Relaxed point defects in AgBa4Ta3O12 (R-3)

Each is one defect in a periodic cell, named by the atoms that it adds and removes. Nearby atoms may have rearranged, and its site needn't be the most stable one. Unless it was free, the lattice is the bulk crystal's, which may come from another functional.

O in place of one Ba atom (Ag3Ba11O37Ta9, charge -4), loosely relaxed in r2SCAN:
60
Lattice="-8.7985 -5.0798 0 -8.7985 5.0798 0 -2.9328 -1.6933 -9.8563" pbc="T T T"
Ag -8.728 -1.835 -9.787
Ag -14.632 -1.503 -9.813
Ag -3.312 -1.764 -9.73
O -14.752 1.628 -8.863
Ba -8.831 1.714 -8.755
Ba -11.719 -3.405 -8.714
O -12.803 -0.831 -8.672
O -7.142 -0.489 -8.64
O -19.028 -0.832 -8.431
O -9.024 -3.542 -8.344
O -14.423 -3.375 -8.309
O -16.362 -1.032 -8.316
O -10.162 -0.676 -8.329
O -11.433 1.681 -8.185
O -4.26 -0.578 -8.148
Ta -17.634 -0.049 -7.374
Ta -11.711 0.005 -7.415
Ta -5.871 0.034 -7.4
O -11.753 -1.743 -6.26
Ba -8.753 -1.731 -6.33
Ba -14.662 -1.638 -6.3
O -7.337 0.891 -6.23
Ba -11.771 3.36 -6.159
O -10.386 -4.283 -6.074
O -6.015 -1.684 -6.134
O -13.23 0.749 -6.112
O -17.764 -1.78 -6.046
O -16.27 0.726 -6.031
O -13.244 -4.195 -5.87
O -10.221 0.713 -5.92
Ta -5.913 -3.396 -5.051
Ta -11.737 -3.328 -4.954
Ta -8.774 1.627 -4.948
O -4.563 -2.562 -4.049
O -10.21 -2.289 -4.026
O -7.21 2.571 -3.986
O -7.358 -2.655 -3.86
O -8.434 -0.032 -3.855
O -13.099 -2.312 -3.84
O -14.683 0.057 -3.826
O -9.978 2.249 -3.662
O -11.596 -4.647 -3.635
Ba -17.799 -0.173 -3.599
Ba -5.65 -0.135 -3.584
Ba -11.813 0.242 -3.596
Ta -8.806 -1.703 -2.651
Ta -14.678 -1.679 -2.617
O -10.11 -0.731 -1.671
O -5.949 1.767 -1.656
O -9.05 -3.311 -1.647
O -16.069 -0.898 -1.578
O -7.366 -1.137 -1.507
O -12.439 1.735 -1.475
O -13.345 -0.968 -1.446
O -4.126 -0.414 -1.422
O -10.062 3.683 -1.395
Ba -11.788 -3.143 -1.224
Ba -8.584 1.547 -1.224
Ba -6.2 -3.576 -1.117
Ta -11.793 3.343 -0.789

O in place of one Ta atom (Ag3Ba12O37Ta8, charge -1), loosely relaxed in r2SCAN:
60
Lattice="-8.7985 -5.0798 0 -8.7985 5.0798 0 -2.9328 -1.6933 -9.8563" pbc="T T T"
Ag -8.871 -1.668 -9.834
Ba -11.725 -3.436 -8.678
Ba -8.818 1.7 -8.679
Ba -5.862 -3.366 -8.647
O -16.379 -0.883 -8.514
O -10.397 -0.826 -8.537
O -14.486 -3.54 -8.421
O -8.868 -3.501 -8.421
O -4.518 -0.96 -8.353
O -13.164 -0.659 -8.441
O -7.285 -0.731 -8.4
O -11.607 1.641 -8.334
O -10.348 -5.817 -8.191
Ta -17.607 -0.014 -7.365
Ta -11.738 0.005 -7.405
Ta -5.837 -0.026 -7.37
Ba -14.652 -1.706 -6.271
O -11.75 -1.688 -6.218
Ba -8.803 -1.699 -6.246
O -16.117 0.794 -6.212
O -7.241 0.873 -6.172
O -13.126 -4.269 -6.073
O -17.566 -1.737 -6.091
O -5.919 -1.745 -6.051
O -10.152 0.785 -6.108
O -13.185 0.865 -6.083
Ba -11.722 3.36 -6.065
O -10.237 -4.168 -5.995
Ta -11.715 -3.324 -4.927
Ta -14.733 1.649 -4.92
Ta -8.709 1.632 -4.946
O -7.463 -2.701 -3.876
O -13.192 -2.41 -3.896
O -10.317 -2.315 -3.894
O -14.797 -0.071 -3.909
O -8.566 -0.066 -3.903
O -7.22 2.444 -3.873
O -9.995 2.34 -3.782
O -4.681 -2.696 -3.733
O -2.909 0.342 -3.695
Ba -17.778 -0.126 -3.601
Ba -5.669 -0.099 -3.568
Ba -11.729 0.193 -3.635
Ta -14.663 -1.691 -2.582
Ta -8.818 -1.692 -2.573
O -11.617 3.339 -1.836
O -9.07 -3.281 -1.559
O -16.125 -0.991 -1.584
O -13.344 -0.748 -1.596
O -10.08 -0.661 -1.607
O -7.338 -1.064 -1.523
O -5.767 1.805 -1.498
O -11.671 2.002 -1.25
Ba -11.774 -3.543 -1.175
Ba -8.838 1.741 -1.214
Ba -14.511 1.78 -1.207
O -10.485 4.041 -1.242
O -4.456 -0.797 -1.008
Ag -11.716 -0.117 -0.053
Ag -17.456 0.078 -0.028

O in place of one Ta atom (Ag3Ba12O37Ta8, charge -3), loosely relaxed in r2SCAN:
60
Lattice="-8.7985 -5.0798 0 -8.7985 5.0798 0 -2.9328 -1.6933 -9.8563" pbc="T T T"
Ag -11.541 -6.546 -9.782
Ba -5.922 -3.322 -8.774
Ba -11.649 -3.328 -8.73
Ba -8.818 1.629 -8.73
O -16.457 -0.991 -8.482
O -13.177 -0.526 -8.501
O -14.285 -3.568 -8.391
O -8.807 -3.508 -8.362
O -10.412 -0.816 -8.431
O -7.233 -0.676 -8.434
O -10.413 -5.7 -8.175
O -11.449 1.684 -8.235
O -4.519 -1.1 -8.138
Ta -11.771 0.052 -7.376
Ta -17.62 -0.024 -7.34
Ta -5.817 -0.031 -7.326
Ba -14.66 -1.696 -6.294
O -11.82 -1.728 -6.282
Ba -8.821 -1.682 -6.284
O -7.279 0.97 -6.258
O -16.076 0.74 -6.244
O -17.655 -1.73 -6.054
O -13.199 0.888 -6.096
O -13.139 -4.314 -5.999
O -10.213 -4.154 -5.961
O -6.053 -1.71 -5.999
O -10.185 0.747 -6.007
Ba -11.723 3.369 -6.011
Ta -5.992 -3.425 -4.92
Ta -11.714 -3.307 -4.929
Ta -8.713 1.637 -4.934
O -13.197 -2.396 -3.966
O -8.448 -0.081 -3.98
O -7.519 -2.782 -3.882
O -10.349 -2.229 -3.945
O -14.764 -0.056 -3.905
O -7.221 2.483 -3.9
O -4.689 -2.662 -3.814
Ba -11.782 0.196 -3.657
O -2.887 0.361 -3.686
O -9.99 2.304 -3.729
Ba -17.804 -0.134 -3.455
Ba -5.637 -0.14 -3.523
Ta -14.625 -1.72 -2.592
Ta -8.835 -1.617 -2.6
O -10.001 -0.484 -1.666
O -9.168 -3.157 -1.569
O -7.304 -1.153 -1.581
O -13.263 -0.845 -1.627
O -5.705 1.762 -1.585
O -15.993 -0.978 -1.526
O -11.811 3.007 -1.489
O -11.979 1.581 -1.387
Ba -14.573 1.713 -1.23
Ba -9.059 1.997 -1.15
O -4.511 -0.963 -1.105
Ba -2.937 1.295 -1.135
O -10.068 4.329 -1.108
Ag -11.707 -0.293 -0.024
Ag -6.042 0.068 -0.043

O in place of one Ta atom (Ag3Ba12O37Ta8, charge -5), loosely relaxed in r2SCAN:
60
Lattice="-8.7985 -5.0798 0 -8.7985 5.0798 0 -2.9328 -1.6933 -9.8563" pbc="T T T"
Ag -11.569 -6.588 -9.842
Ag -8.902 -1.542 -9.843
Ba -5.883 -3.33 -9.123
Ba -8.837 1.704 -8.905
Ba -11.514 -3.341 -8.769
O -13.065 -0.532 -8.568
O -7.204 -0.396 -8.482
O -8.663 -3.589 -8.381
O -10.333 -0.842 -8.326
O -10.377 -5.704 -8.244
O -14.062 -3.442 -8.153
O -4.534 -1.038 -8.188
O -11.38 1.689 -8.231
O -16.45 -1.243 -8.111
Ta -11.747 0.056 -7.392
Ta -17.624 -0.057 -7.309
Ta -5.786 0.023 -7.304
O -11.89 -1.693 -6.254
Ba -8.802 -1.66 -6.304
Ba -14.632 -1.643 -6.276
O -13.234 0.939 -6.18
O -7.266 1.039 -6.195
O -10.273 -4.08 -6.072
O -6.114 -1.697 -6.096
Ba -2.952 -1.7 -6.067
O -16.162 0.728 -6.091
O -10.212 0.747 -5.951
O -13.125 -4.413 -5.912
O -17.879 -1.674 -5.93
Ta -5.958 -3.378 -4.99
Ta -11.724 -3.294 -4.949
Ta -8.749 1.693 -4.945
O -13.276 -2.505 -3.981
O -4.628 -2.523 -3.97
O -10.342 -2.186 -4.026
O -8.401 -0.036 -3.976
O -7.294 2.707 -3.968
O -7.446 -2.702 -3.861
O -14.561 0.036 -3.914
O -11.582 -4.694 -3.712
O -9.998 2.25 -3.655
Ba -11.796 0.252 -3.611
Ba -5.645 -0.049 -3.486
Ba -17.798 -0.127 -3.445
Ta -14.653 -1.656 -2.619
Ta -8.839 -1.59 -2.644
O -10.068 -0.467 -1.781
O -9.207 -3.141 -1.647
O -13.087 -1.291 -1.642
O -15.76 -0.538 -1.575
O -6.29 1.886 -1.625
Ba -5.697 -3.087 -1.45
O -7.437 -1.074 -1.504
O -11.843 1.834 -1.502
O -4.466 -0.703 -1.268
Ba -2.939 1.27 -1.202
Ba -9.068 1.915 -1.188
O -10.096 4.22 -1.195
O -12.491 1.249 -0.293
Ag -11.526 -0.691 -0.068

O in place of one Ta atom (Ag3Ba12O37Ta8, charge -2, atomic moments summing to 0.9 μB), loosely relaxed in r2SCAN:
60
Lattice="-8.7985 -5.0798 0 -8.7985 5.0798 0 -2.9328 -1.6933 -9.8563" pbc="T T T"
Ag -11.605 -6.664 -9.766
Ba -11.682 -3.363 -8.682
Ba -5.864 -3.349 -8.727
Ba -8.818 1.632 -8.696
O -16.397 -0.979 -8.466
O -7.203 -0.714 -8.478
O -13.148 -0.595 -8.491
O -14.379 -3.534 -8.378
O -8.779 -3.521 -8.413
O -10.384 -0.795 -8.38
O -10.347 -5.754 -8.287
O -4.454 -0.978 -8.201
O -11.519 1.685 -8.231
Ta -17.611 -0.025 -7.373
Ta -11.768 0.031 -7.356
Ta -5.834 -0.029 -7.346
Ba -14.671 -1.711 -6.27
Ba -8.819 -1.693 -6.272
O -11.804 -1.706 -6.232
O -16.126 0.739 -6.228
O -7.296 0.902 -6.223
O -17.654 -1.751 -6.065
O -6.017 -1.742 -6.062
O -13.236 0.849 -6.088
O -13.159 -4.282 -5.991
O -10.26 -4.168 -6.015
O -10.21 0.771 -5.986
Ba -11.733 3.375 -6.023
Ta -5.993 -3.446 -4.93
Ta -11.726 -3.31 -4.92
Ta -8.735 1.637 -4.923
O -7.52 -2.75 -3.9
O -13.189 -2.371 -3.927
O -10.329 -2.291 -3.896
O -14.808 -0.054 -3.881
O -8.514 -0.077 -3.927
O -7.219 2.468 -3.88
O -4.703 -2.677 -3.832
O -2.895 0.359 -3.677
O -9.985 2.329 -3.701
Ba -5.673 -0.13 -3.586
Ba -11.772 0.228 -3.593
Ba -17.795 -0.141 -3.484
Ta -14.638 -1.723 -2.577
Ta -8.811 -1.656 -2.58
O -11.988 3.231 -1.89
O -7.269 -1.124 -1.607
O -13.305 -0.78 -1.608
O -10.023 -0.582 -1.602
O -5.645 1.758 -1.585
O -9.039 -3.221 -1.516
O -16.035 -1.012 -1.488
Ba -11.708 -3.671 -1.15
O -4.291 -1.095 -1.241
Ba -14.614 1.675 -1.208
O -11.893 1.905 -1.237
Ba -9.017 1.902 -1.155
O -10.133 4.278 -1.011
Ag -6.03 0.055 -0.059
Ag -11.727 -0.191 -0.039

O in place of one Ta atom (Ag3Ba12O37Ta8, charge -4, atomic moments summing to 0.9 μB), loosely relaxed in r2SCAN:
60
Lattice="-8.7985 -5.0798 0 -8.7985 5.0798 0 -2.9328 -1.6933 -9.8563" pbc="T T T"
Ag -11.616 -6.608 -9.764
Ag -14.718 -2.16 -9.819
Ag -8.873 -1.576 -9.845
Ba -14.714 1.591 -9.099
Ba -11.642 -3.242 -8.758
Ba -8.841 1.721 -8.675
O -13.103 -0.56 -8.536
O -16.427 -0.922 -8.418
O -10.371 -0.762 -8.443
O -7.298 -0.483 -8.395
O -10.407 -5.612 -8.275
O -14.2 -3.517 -8.268
O -8.784 -3.446 -8.318
O -4.632 -1.141 -8.252
O -11.451 1.714 -8.194
Ta -11.76 0.057 -7.368
Ta -8.839 -5.062 -7.329
Ta -5.805 -0.043 -7.305
O -11.801 -1.744 -6.313
Ba -8.818 -1.655 -6.268
Ba -14.671 -1.649 -6.311
O -17.707 -1.77 -6.194
O -16.13 0.724 -6.125
O -13.204 0.865 -6.105
O -7.199 0.998 -6.145
O -13.052 -4.416 -6.024
O -6.071 -1.705 -6.028
O -10.16 0.727 -6.019
Ba -11.716 3.372 -6.04
O -10.202 -4.16 -5.943
Ta -8.722 1.695 -4.953
Ta -5.97 -3.401 -4.917
Ta -11.734 -3.299 -4.937
O -13.321 -2.486 -4.105
O -10.37 -2.173 -3.955
O -4.626 -2.581 -3.903
O -8.498 0.022 -3.913
O -10.04 2.447 -3.868
O -7.335 2.706 -3.921
O -7.462 -2.701 -3.837
O -14.638 0.023 -3.827
O -11.655 -4.661 -3.653
Ba -5.629 -0.141 -3.507
Ba -11.778 0.359 -3.504
Ba -8.994 -5.187 -3.432
Ta -14.593 -1.713 -2.602
Ta -8.899 -1.558 -2.586
O -12.981 -1.406 -1.716
O -6.098 1.738 -1.704
O -9.162 -3.117 -1.559
O -7.399 -1.029 -1.553
O -10.036 -0.457 -1.61
O -11.41 2.122 -1.536
O -15.714 -0.74 -1.413
Ba -6.025 -3.197 -1.186
O -4.485 -0.858 -1.174
Ba -8.856 1.933 -1.191
O -10.021 4.238 -1.18
Ba -2.94 1.242 -1.118
O -12.466 1.253 -1.112

Ag in place of one O atom (Ag4Ba12O35Ta9, charge +1), loosely relaxed in r2SCAN:
60
Lattice="-8.7985 -5.0798 0 -8.7985 5.0798 0 -2.9328 -1.6933 -9.8563" pbc="T T T"
Ag -11.686 -6.701 -9.836
Ag -7.56 -1.264 -8.859
Ba -14.464 1.462 -8.696
Ba -8.803 1.808 -8.7
Ba -11.783 -3.42 -8.619
O -14.705 -3.577 -8.417
O -8.738 -3.453 -8.412
O -16.266 -0.84 -8.399
O -11.689 1.515 -8.425
O -10.223 -5.794 -8.285
O -13.058 -0.885 -8.266
O -4.532 -0.855 -8.331
O -10.27 -0.86 -8.202
Ta -8.764 -5.009 -7.372
Ta -11.69 0.001 -7.307
Ta -5.796 0.028 -7.286
Ba -14.673 -1.672 -6.214
Ba -11.69 3.394 -6.203
O -13.163 -4.215 -6.069
O -17.595 -1.726 -6.069
Ba -8.801 -1.684 -6.088
O -16.044 0.824 -6.126
O -13.174 0.897 -6.069
O -7.343 0.863 -6.08
O -10.246 -4.157 -6.017
O -11.729 -1.716 -5.996
O -5.868 -1.7 -6.037
O -10.245 0.872 -6.034
Ta -11.709 -3.351 -4.905
Ta -5.864 -3.378 -4.929
Ta -8.79 1.724 -4.934
O -7.391 -2.667 -3.917
O -13.179 -2.576 -3.81
O -4.462 -2.515 -3.774
O -14.612 0.024 -3.837
O -8.751 0.023 -3.821
O -2.935 0.024 -3.82
O -10.215 2.511 -3.788
O -7.351 2.553 -3.812
O -10.326 -2.505 -3.748
Ba -5.849 0.052 -3.672
Ba -17.584 0.001 -3.639
Ba -11.718 0.062 -3.601
Ta -14.637 -1.68 -2.506
Ta -8.781 -1.708 -2.536
Ta -3.012 -1.597 -2.473
O -7.123 -1.209 -1.791
O -8.896 -3.273 -1.512
O -13.217 -0.917 -1.535
O -1.539 -0.876 -1.541
O -15.989 -0.83 -1.509
O -5.885 1.814 -1.508
O -11.774 1.859 -1.487
O -4.288 -0.767 -1.413
O -9.932 -0.725 -1.427
Ba -8.953 1.918 -1.308
Ba -11.662 -3.306 -1.217
Ba -14.617 1.681 -1.127
Ag -6.788 0.084 -0.234
Ag -11.662 -0.006 -0.007

Ag in place of one O atom (Ag4Ba12O35Ta9, charge +3), loosely relaxed in r2SCAN:
60
Lattice="-8.7985 -5.0798 0 -8.7985 5.0798 0 -2.9328 -1.6933 -9.8563" pbc="T T T"
Ag -11.78 -6.662 -9.815
Ag -14.627 -1.791 -9.77
Ag -8.113 -0.528 -8.914
Ba -11.56 -3.288 -8.709
Ba -14.483 1.527 -8.706
Ba -9.041 2.184 -8.709
O -15.371 -4.084 -8.592
O -4.793 -0.947 -8.444
O -16.241 -0.695 -8.385
O -11.729 1.547 -8.409
O -10.22 -5.65 -8.298
O -13.026 -0.905 -8.302
O -10.246 -0.802 -8.338
O -8.755 -3.271 -8.137
Ta -8.753 -4.973 -7.279
Ta -11.647 -0.009 -7.334
Ta -5.761 0.008 -7.16
O -13.167 -4.099 -6.334
Ba -14.647 -1.628 -6.176
Ba -11.678 3.387 -6.221
O -17.571 -1.685 -6.071
O -5.987 -1.653 -6.137
O -13.232 0.918 -6.11
O -10.224 0.905 -6.085
O -7.308 -4.213 -6.005
O -10.257 -4.143 -6.024
O -11.687 -1.658 -5.987
Ba -8.813 -1.677 -5.998
O -7.333 0.827 -6.03
Ta -11.643 -3.34 -4.878
Ta -14.63 1.669 -4.905
Ta -8.773 1.71 -4.922
O -2.946 0.013 -3.966
O -13.22 -2.624 -3.851
O -4.43 -2.51 -3.851
O -7.272 -2.512 -3.781
O -14.626 0.059 -3.822
O -8.835 0.052 -3.801
O -10.244 2.538 -3.837
O -7.339 2.501 -3.789
O -10.305 -2.57 -3.734
Ba -17.524 -0.012 -3.609
Ba -11.703 0.026 -3.6
Ba -5.857 -0.009 -3.605
Ta -14.612 -1.829 -2.461
Ta -8.751 -1.642 -2.453
Ta -11.658 3.402 -2.549
O -4.16 -0.605 -1.669
O -13.239 -0.926 -1.553
O -10.264 4.175 -1.579
O -8.669 -3.235 -1.474
O -15.995 -0.938 -1.514
O -10.179 -0.917 -1.471
O -7.452 -0.726 -1.482
O -11.826 1.879 -1.469
Ba -14.638 1.38 -1.368
O -5.826 1.753 -1.369
Ba -11.576 -3.375 -1.196
Ba -8.74 1.716 -1.117
Ag -5.629 -0.998 -0.253

Ag in place of one O atom (Ag4Ba12O35Ta9, charge -1), loosely relaxed in r2SCAN:
60
Lattice="-8.7985 -5.0798 0 -8.7985 5.0798 0 -2.9328 -1.6933 -9.8563" pbc="T T T"
Ag -14.66 -1.834 -9.815
Ag -11.814 -6.668 -9.736
Ba -11.443 -3.195 -9.044
O -5.143 -1.278 -8.727
Ba -14.659 1.356 -8.741
Ba -8.96 1.793 -8.676
O -10.495 -0.834 -8.453
O -14.569 -3.72 -8.449
O -16.396 -0.901 -8.385
O -8.737 -3.456 -8.274
O -7.883 -0.492 -8.255
O -11.779 1.576 -8.335
O -10.385 -5.669 -8.198
O -13.184 -0.864 -8.217
Ta -6.188 -0.293 -7.53
Ta -8.853 -5.049 -7.264
Ta -11.727 -0.048 -7.283
Ag -12.991 -4.01 -6.686
Ba -14.754 -1.654 -6.205
Ba -11.717 3.283 -6.177
O -6.033 -1.771 -6.134
Ba -8.894 -1.698 -6.135
O -16.035 0.757 -6.065
O -10.186 0.882 -6.104
O -17.65 -1.693 -6.036
O -13.217 0.904 -6.028
O -7.354 0.914 -6.048
O -11.619 -1.498 -5.878
O -10.045 -4.15 -5.825
Ta -14.67 1.669 -4.932
Ta -8.762 1.692 -4.946
Ta -11.572 -3.331 -4.739
O -13.196 -2.61 -3.849
O -7.33 -2.58 -3.838
O -4.442 -2.48 -3.825
O -2.802 0.001 -3.77
O -14.616 0.069 -3.751
O -8.675 0.072 -3.777
O -10.271 2.465 -3.807
O -7.341 2.65 -3.8
O -10.207 -2.371 -3.665
Ba -5.815 0.004 -3.671
Ba -17.534 -0.009 -3.557
Ba -11.688 0.049 -3.594
Ta -14.642 -1.709 -2.497
Ta -8.707 -1.635 -2.519
Ta -11.671 3.384 -2.516
O -13.129 -1.051 -1.573
O -7.163 -1.045 -1.558
O -4.158 -0.728 -1.55
O -8.804 -3.235 -1.46
O -11.865 1.814 -1.455
O -5.994 1.783 -1.53
O -10.189 4.019 -1.528
O -15.889 -0.787 -1.409
O -9.922 -0.65 -1.441
Ba -11.648 -3.4 -1.19
Ba -14.626 1.659 -1.194
Ba -8.731 1.765 -1.124
Ag -5.688 -0.067 -0.048

Ag in place of one O atom (Ag4Ba12O35Ta9, charge +2, atomic moments summing to 0.6 μB), loosely relaxed in r2SCAN:
60
Lattice="-8.7985 -5.0798 0 -8.7985 5.0798 0 -2.9328 -1.6933 -9.8563" pbc="T T T"
Ag -11.715 -6.698 -9.81
Ag -14.589 -1.727 -9.84
Ag -7.513 -1.431 -8.996
Ba -14.446 1.399 -8.663
Ba -8.828 1.816 -8.702
Ba -11.772 -3.434 -8.617
O -14.859 -3.687 -8.484
O -8.699 -3.417 -8.374
O -4.767 -0.982 -8.429
O -16.252 -0.827 -8.391
O -11.697 1.515 -8.421
O -10.22 -5.754 -8.305
O -12.992 -0.914 -8.28
O -10.15 -0.755 -8.167
Ta -8.753 -5.008 -7.358
Ta -11.652 0.007 -7.292
Ta -5.79 0.034 -7.22
O -13.155 -4.217 -6.192
Ba -14.663 -1.671 -6.202
Ba -11.689 3.382 -6.209
O -17.587 -1.726 -6.077
Ba -8.787 -1.693 -6.072
O -5.915 -1.692 -6.051
O -16.045 0.82 -6.103
O -7.365 0.82 -6.113
O -13.178 0.896 -6.083
O -10.25 -4.166 -6.019
O -11.697 -1.716 -6.007
O -10.261 0.888 -6.007
Ta -11.675 -3.332 -4.887
Ta -14.657 1.695 -4.912
Ta -8.799 1.733 -4.92
O -7.374 -2.656 -3.888
O -13.192 -2.588 -3.855
O -2.98 0.027 -3.855
O -4.467 -2.494 -3.774
O -14.612 0.026 -3.841
O -8.749 0.03 -3.812
O -10.213 2.528 -3.794
O -7.339 2.535 -3.818
O -10.328 -2.523 -3.731
Ba -17.566 0.002 -3.64
Ba -11.712 0.086 -3.598
Ba -5.854 0.057 -3.645
Ta -14.629 -1.681 -2.496
Ta -8.756 -1.691 -2.517
Ta -3.018 -1.575 -2.457
O -7.119 -1.178 -1.744
O -13.202 -0.898 -1.562
O -1.528 -0.842 -1.582
O -8.871 -3.257 -1.494
O -15.989 -0.84 -1.509
O -5.826 1.822 -1.476
O -11.771 1.885 -1.476
O -9.944 -0.731 -1.427
O -4.267 -0.725 -1.363
Ba -8.972 1.949 -1.327
Ba -11.632 -3.281 -1.194
Ba -14.619 1.668 -1.12
Ag -6.872 0.158 -0.207

Ag in place of one Ba atom (Ag4Ba11O36Ta9, charge -1), loosely relaxed in r2SCAN:
60
Lattice="-8.7985 -5.0798 0 -8.7985 5.0798 0 -2.9328 -1.6933 -9.8563" pbc="T T T"
Ag -8.744 -1.754 -9.815
Ag -14.712 -1.623 -9.832
Ag -11.883 3.191 -9.798
Ba -11.803 -3.424 -8.716
Ba -8.752 1.662 -8.747
Ag -14.866 1.176 -8.519
O -10.258 -5.595 -8.415
O -8.348 -3.557 -8.355
O -10.531 -1.015 -8.365
O -4.503 -0.751 -8.385
O -7.332 -0.575 -8.373
O -13.239 -0.412 -8.386
O -14.522 -3.437 -8.269
O -16.381 -1.115 -8.285
O -11.342 1.618 -8.25
Ta -17.596 -0.028 -7.34
Ta -11.72 0.025 -7.326
Ta -5.866 -0.014 -7.347
Ba -8.766 -1.722 -6.264
Ba -14.662 -1.699 -6.201
Ba -2.961 -1.681 -6.245
O -10.241 -4.106 -6.095
O -11.851 -1.713 -6.063
O -13.141 -4.278 -6.025
O -17.742 -1.712 -6.037
O -5.935 -1.697 -6.048
O -16.079 0.743 -5.964
O -10.182 0.71 -6.006
O -13.141 0.916 -5.978
O -7.33 0.928 -6.017
Ta -11.739 -3.386 -4.925
Ta -14.651 1.691 -4.933
Ta -8.814 1.685 -4.91
O -2.82 0.036 -3.851
O -13.214 -2.624 -3.798
O -7.345 -2.592 -3.807
O -10.313 -2.468 -3.82
O -4.468 -2.453 -3.83
O -10.316 2.441 -3.845
O -7.401 2.638 -3.819
O -14.558 0.06 -3.748
O -8.717 0.063 -3.734
Ba -8.786 -5.07 -3.622
Ba -11.734 -0.036 -3.608
Ba -5.892 0.001 -3.624
Ta -14.682 -1.7 -2.469
Ta -8.798 -1.712 -2.48
Ta -11.748 3.369 -2.525
O -4.252 -0.731 -1.606
O -11.893 1.759 -1.578
O -10.255 4.053 -1.618
O -8.955 -3.302 -1.49
O -13.182 -1.153 -1.465
O -7.339 -1.071 -1.473
O -15.914 -0.702 -1.458
O -6.137 1.795 -1.488
O -10.081 -0.791 -1.441
Ba -11.715 -3.508 -1.088
Ba -5.867 -3.353 -1.075
Ba -8.889 1.687 -1.078

Ag in place of one Ta atom (Ag4Ba12O36Ta8, charge -4), loosely relaxed in r2SCAN:
60
Lattice="-8.7985 -5.0798 0 -8.7985 5.0798 0 -2.9328 -1.6933 -9.8563" pbc="T T T"
Ag -14.64 -1.941 -9.817
Ag -20.299 -1.571 -9.825
Ba -5.927 -3.361 -8.965
Ba -11.639 -3.364 -8.819
Ba -8.794 1.602 -8.83
O -8.769 -3.573 -8.388
O -14.293 -3.538 -8.375
O -16.528 -1.097 -8.396
O -10.452 -0.924 -8.354
O -13.189 -0.492 -8.376
O -4.575 -1.07 -8.258
O -7.287 -0.594 -8.335
O -10.468 -5.667 -8.159
O -11.381 1.645 -8.237
Ta -17.651 -0.043 -7.314
Ta -11.741 0.044 -7.315
Ta -5.799 -0.018 -7.316
Ba -14.662 -1.678 -6.297
Ba -8.783 -1.705 -6.284
O -11.877 -1.695 -6.185
O -16.075 0.708 -6.215
O -7.222 1.017 -6.175
Ba -11.753 3.366 -6.113
O -13.078 -4.349 -6.04
O -10.21 -4.108 -5.976
O -17.777 -1.735 -6.022
O -6 -1.697 -6.008
O -10.164 0.714 -5.992
O -13.138 0.981 -6.046
Ta -5.953 -3.43 -4.952
Ta -11.721 -3.291 -4.932
Ta -8.712 1.631 -4.94
O -7.558 -2.823 -3.968
O -13.297 -2.54 -3.96
O -14.611 -0.062 -3.962
O -8.417 -0.085 -3.97
O -10.374 -2.205 -3.947
O -7.306 2.644 -3.946
O -11.623 -4.684 -3.669
O -4.782 -2.623 -3.72
O -9.987 2.209 -3.671
Ba -17.741 -0.123 -3.473
Ba -5.688 -0.053 -3.482
Ba -11.767 0.159 -3.477
Ta -14.674 -1.691 -2.599
Ta -8.787 -1.688 -2.625
Ag -11.722 3.368 -2.621
O -9.157 -3.223 -1.603
O -13.13 -1.309 -1.579
O -7.253 -1.254 -1.632
O -9.925 -0.576 -1.636
O -15.783 -0.536 -1.599
O -6.32 1.864 -1.583
O -4.412 -0.691 -1.161
Ba -11.701 -3.692 -1.092
O -11.876 1.571 -1.139
Ba -14.404 1.819 -1.121
Ba -9.089 1.867 -1.08
O -10.119 4.191 -1.146
Ag -6.056 0.124 -0.009

Ag in place of one Ta atom (Ag4Ba12O36Ta8, charge -3, atomic moments summing to 1 μB), loosely relaxed in r2SCAN:
60
Lattice="-8.7985 -5.0798 0 -8.7985 5.0798 0 -2.9328 -1.6933 -9.8563" pbc="T T T"
Ag -11.539 -6.652 -9.808
Ag -14.634 -1.915 -9.823
Ba -14.674 1.684 -8.914
Ba -11.664 -3.359 -8.777
Ba -8.798 1.631 -8.766
O -14.358 -3.535 -8.382
O -8.744 -3.538 -8.401
O -16.486 -1.049 -8.409
O -10.43 -0.897 -8.382
O -13.168 -0.552 -8.398
O -7.294 -0.62 -8.384
O -4.57 -1.048 -8.257
O -11.433 1.644 -8.26
O -10.429 -5.674 -8.194
Ta -8.837 -5.1 -7.333
Ta -11.738 0.034 -7.335
Ta -5.822 -0.024 -7.334
Ba -14.669 -1.682 -6.284
Ba -8.793 -1.698 -6.264
O -11.85 -1.689 -6.174
O -16.099 0.722 -6.175
O -7.274 0.988 -6.169
O -13.111 -4.317 -6.057
Ba -2.954 -1.705 -6.116
O -13.176 0.948 -6.069
O -10.228 -4.105 -6.005
O -17.738 -1.73 -6.048
O -6.016 -1.701 -6.022
O -10.18 0.739 -6.008
Ta -5.942 -3.429 -4.95
Ta -11.723 -3.303 -4.935
Ta -8.743 1.655 -4.933
O -7.515 -2.764 -3.923
O -13.287 -2.537 -3.947
O -10.368 -2.262 -3.903
O -14.632 -0.043 -3.907
O -8.498 -0.041 -3.923
O -7.33 2.611 -3.896
O -4.716 -2.605 -3.776
O -2.855 0.334 -3.715
O -10.079 2.317 -3.731
Ba -5.725 -0.064 -3.551
Ba -17.717 -0.087 -3.491
Ba -11.754 0.139 -3.501
Ta -14.664 -1.718 -2.574
Ta -8.78 -1.677 -2.582
Ag -11.708 3.361 -2.527
O -9.129 -3.218 -1.565
O -13.144 -1.216 -1.584
O -7.25 -1.208 -1.585
O -15.853 -0.667 -1.557
O -9.94 -0.581 -1.599
O -6.16 1.789 -1.565
O -4.355 -0.778 -1.233
O -11.883 1.584 -1.153
Ba -14.441 1.749 -1.159
Ba -11.703 -3.634 -1.127
Ba -9.018 1.862 -1.12
O -10.137 4.21 -1.149
Ag -5.964 0.06 -0.016
